Relaxed structures: Fm-3m Al(111) on Fm-3m Co2MnSn(111)

9 cells of Al(111) on 4 of Co2MnSn(111), with [1-10] along [10-1]; the film is strained by −0.5% and −0.5% in the plane and +0.6% along its normal. The learned potential PET-MAD placed the film on the substrate, for up to three pairs of terminations. DFT then relaxed up to 6 Å on each side of the interface, with the rest of the substrate held and the rest of the film rigid, and the same atoms of each slab alone.

The interface (Al54Co32Mn16Sn16), relaxed in r2SCAN+rVV10:
118
Lattice="8.394 0 0 -4.197 7.2694 0 0 0 40.32" pbc="T T F"
Sn 2.099 1.212 7.098
Sn 6.295 1.212 7.098
Sn 0 4.846 7.098
Sn 4.197 4.846 7.098
Co 0 2.423 7.955
Co 4.197 2.423 7.955
Co -2.099 6.058 7.955
Co 2.098 6.058 7.955
Mn 0 0 8.812
Mn 4.197 0 8.812
Mn -2.099 3.635 8.812
Mn 2.099 3.635 8.812
Co 2.099 1.212 9.668
Co 6.295 1.212 9.668
Co 0 4.846 9.668
Co 4.197 4.846 9.668
Sn 0 2.423 10.525
Sn 4.197 2.423 10.525
Sn -2.099 6.058 10.525
Sn 2.098 6.058 10.525
Co 0 0 11.382
Co 4.197 0 11.382
Co -2.099 3.635 11.382
Co 2.099 3.635 11.382
Mn 2.099 1.212 12.238
Mn 6.295 1.212 12.238
Mn 0 4.846 12.238
Mn 4.197 4.846 12.238
Co 0 2.423 13.095
Co 4.197 2.423 13.095
Co -2.099 6.058 13.095
Co 2.098 6.058 13.095
Sn 0 0 13.952
Sn 4.197 0 13.952
Sn -2.099 3.635 13.952
Sn 2.099 3.635 13.952
Co 2.095 1.216 14.811
Co 6.289 1.216 14.813
Co -0.005 4.849 14.803
Co 4.192 4.847 14.811
Mn -0.004 2.42 15.652
Mn 4.192 2.426 15.686
Mn -2.109 6.064 15.651
Mn 2.099 6.063 15.652
Co -2.094 3.642 16.518
Co 2.084 3.643 16.518
Co -0.004 7.262 16.518
Co 8.388 0.004 16.555
Sn 2.112 1.226 17.376
Sn 6.268 1.228 17.378
Sn 4.191 4.828 17.376
Sn -0.006 4.85 17.373
Co -0.008 2.415 18.216
Co -2.117 6.069 18.213
Co 2.102 6.07 18.216
Co 4.188 2.429 18.459
Mn -2.074 3.662 19.026
Mn 2.057 3.659 19.027
Mn -0.011 7.236 19.026
Mn 8.385 0.006 19.218
Co 2.162 1.264 19.974
Co 6.203 1.266 19.979
Co 4.184 4.766 19.975
Co -0.009 4.853 20.059
Al -0.012 2.521 20.537
Al -2.028 6.017 20.532
Al 2.01 6.02 20.537
Al 4.186 0.785 21.432
Al 2.762 3.252 21.436
Al 5.609 3.252 21.43
Al 1.38 0.806 22.061
Al 6.992 0.811 22.067
Al 4.19 5.672 22.062
Al -0.039 4.869 22.479
Al 4.162 2.451 23.884
Al -1.391 2.531 24.1
Al 1.352 2.536 24.068
Al -2.699 4.836 24.066
Al 2.678 4.838 24.068
Al -1.337 7.201 24.068
Al 1.313 7.218 24.102
Al 8.383 0.009 24.203
Al -0.05 1.65 26.377
Al 2.747 1.65 26.377
Al 5.545 1.65 26.377
Al -1.45 4.073 26.377
Al 1.349 4.073 26.377
Al 4.146 4.073 26.377
Al -2.849 6.496 26.377
Al -0.051 6.496 26.377
Al 2.747 6.496 26.377
Al 1.349 0.842 28.686
Al 4.146 0.842 28.686
Al 6.944 0.842 28.686
Al -0.05 3.265 28.686
Al 2.747 3.265 28.686
Al 5.545 3.265 28.686
Al -1.45 5.688 28.686
Al 1.349 5.688 28.686
Al 4.146 5.688 28.686
Al 2.749 0.03 30.991
Al 5.547 0.03 30.991
Al 8.345 0.03 30.991
Al 1.35 2.453 30.991
Al 4.148 2.453 30.991
Al 6.946 2.453 30.991
Al -0.049 4.876 30.991
Al 2.749 4.876 30.991
Al 5.547 4.876 30.991
Al -0.052 1.64 33.317
Al 2.746 1.64 33.317
Al 5.544 1.64 33.317
Al -1.451 4.063 33.317
Al 1.347 4.063 33.317
Al 4.145 4.063 33.317
Al -2.85 6.486 33.317
Al -0.052 6.486 33.317
Al 2.746 6.486 33.317

The strained slab of Fm-3m Al(111) alone (Al54), relaxed in r2SCAN+rVV10:
54
Lattice="8.394 0 0 -4.197 7.2694 0 0 0 25.6" pbc="T T F"
Al 1.436 0.799 6.997
Al 4.234 0.799 6.997
Al 7.032 0.799 6.997
Al 0.037 3.222 6.997
Al 2.835 3.222 6.997
Al 5.633 3.222 6.997
Al -1.362 5.645 6.997
Al 1.436 5.645 6.997
Al 4.234 5.645 6.997
Al -1.374 2.421 9.347
Al 1.424 2.421 9.347
Al 4.222 2.421 9.347
Al -2.773 4.844 9.347
Al 0.025 4.844 9.347
Al 2.823 4.844 9.347
Al -4.172 7.268 9.347
Al -1.374 7.268 9.347
Al 1.424 7.268 9.347
Al 0.003 1.625 11.646
Al 2.801 1.625 11.646
Al 5.599 1.625 11.646
Al -1.396 4.048 11.646
Al 1.402 4.048 11.646
Al 4.2 4.048 11.646
Al -2.795 6.472 11.646
Al 0.003 6.472 11.646
Al 2.801 6.472 11.646
Al 1.402 0.818 13.955
Al 4.2 0.818 13.955
Al 6.998 0.818 13.955
Al 0.003 3.241 13.955
Al 2.801 3.241 13.955
Al 5.599 3.241 13.955
Al -1.396 5.664 13.955
Al 1.402 5.664 13.955
Al 4.2 5.664 13.955
Al 0.005 0.006 16.26
Al 2.803 0.006 16.26
Al 5.601 0.006 16.26
Al -1.394 2.429 16.26
Al 1.404 2.429 16.26
Al 4.202 2.429 16.26
Al -2.793 4.852 16.26
Al 0.005 4.852 16.26
Al 2.803 4.852 16.26
Al 0.002 1.616 18.586
Al 2.8 1.616 18.586
Al 5.597 1.616 18.586
Al -1.397 4.039 18.586
Al 1.401 4.039 18.586
Al 4.199 4.039 18.586
Al -2.796 6.462 18.586
Al 0.002 6.462 18.586
Al 2.799 6.462 18.586
